Relaxed surfaces of CaY3Ir8 (R3m)

Miller indices refer to the conventional cell with roughly a = 5.4 Å, c = 26.3 Å. A slab's termination, or an adsorbate's site, needn't be the most stable one. Unless it was free, the lattice is the bulk crystal's, which may come from another functional.

A (0001) slab (1 Ca, 8 Ir and 3 Y atoms), relaxed in RPBE with the first 3 atoms held:
12
Lattice="5.3904 0 0 -2.6952 4.6682 0 0 0 23.5701" pbc="T T F"
Y 0 0 10.918
Ir 0 3.112 11.514
Y 2.695 1.556 12.076
Ca 0 0 7.729
Ir 2.695 0.023 9.364
Ir 1.367 2.323 9.364
Ir 4.023 2.323 9.364
Ir 0 1.554 13.688
Ir -1.349 3.891 13.688
Ir 1.349 3.891 13.688
Y 2.695 1.556 15.383
Ir 0 0 15.806

A (0001) slab (1 Ca, 8 Ir and 3 Y atoms), relaxed in RPBE with the first 7 atoms held:
12
Lattice="5.3904 0 0 -2.6952 4.6682 0 0 0 23.5701" pbc="T T F"
Ir 0 0 6.514
Y 2.695 1.556 6.937
Ir 0 1.554 8.632
Ir -1.349 3.891 8.632
Ir 1.349 3.891 8.632
Y 2.695 1.556 10.244
Ir 0 3.112 10.806
Y 0 0 11.322
Ir 2.695 0.025 12.939
Ir 1.369 2.322 12.939
Ir 4.021 2.322 12.939
Ca 0 0 14.547

A (0001) slab with N added as an adsorbate (1 Ca, 8 Ir, 1 N and 3 Y atoms), relaxed in RPBE with the first 7 atoms held:
13
Lattice="5.3904 0 0 -2.6952 4.6682 0 0 0 23.5701" pbc="T T F"
Ca 0 0 6.479
Ir 2.695 0.023 8.114
Ir 1.367 2.323 8.114
Ir 4.023 2.323 8.114
Y 0 0 9.668
Ir 0 3.112 10.264
Y 2.695 1.556 10.826
Ir 0.005 1.538 12.379
Ir -1.361 3.904 12.379
Ir 1.278 3.85 12.529
Y 2.759 1.593 14.351
Ir 0.15 0.087 14.51
N 1.136 0.656 15.828

A (0001) slab with N added as an adsorbate (1 Ca, 8 Ir, 1 N and 3 Y atoms), relaxed in RPBE with the first 7 atoms held:
13
Lattice="5.3904 0 0 -2.6952 4.6682 0 0 0 23.5701" pbc="T T F"
Ca 0 0 6.479
Ir 2.695 0.023 8.114
Ir 1.367 2.323 8.114
Ir 4.023 2.323 8.114
Y 0 0 9.668
Ir 0 3.112 10.264
Y 2.695 1.556 10.826
Ir 0 1.577 12.451
Ir -1.329 3.879 12.451
Ir 1.329 3.879 12.451
Y 2.695 1.556 14.185
Ir 0 0 14.553
N 0 0 16.252

A (0001) slab with N added as an adsorbate (1 Ca, 8 Ir, 1 N and 3 Y atoms), relaxed in RPBE with the first 7 atoms held:
13
Lattice="5.3904 0 0 -2.6952 4.6682 0 0 0 23.5701" pbc="T T F"
Ir 0 0 6.514
Y 2.695 1.556 6.937
Ir 0 1.554 8.632
Ir -1.349 3.891 8.632
Ir 1.349 3.891 8.632
Y 2.695 1.556 10.244
Ir 0 3.112 10.806
Y -2.695 4.668 11.372
Ir -1.296 2.357 13.075
Ir 1.303 2.359 13.073
Ir 0.005 4.611 13.076
N 2.695 1.556 14.261
Ca -2.683 4.66 14.642
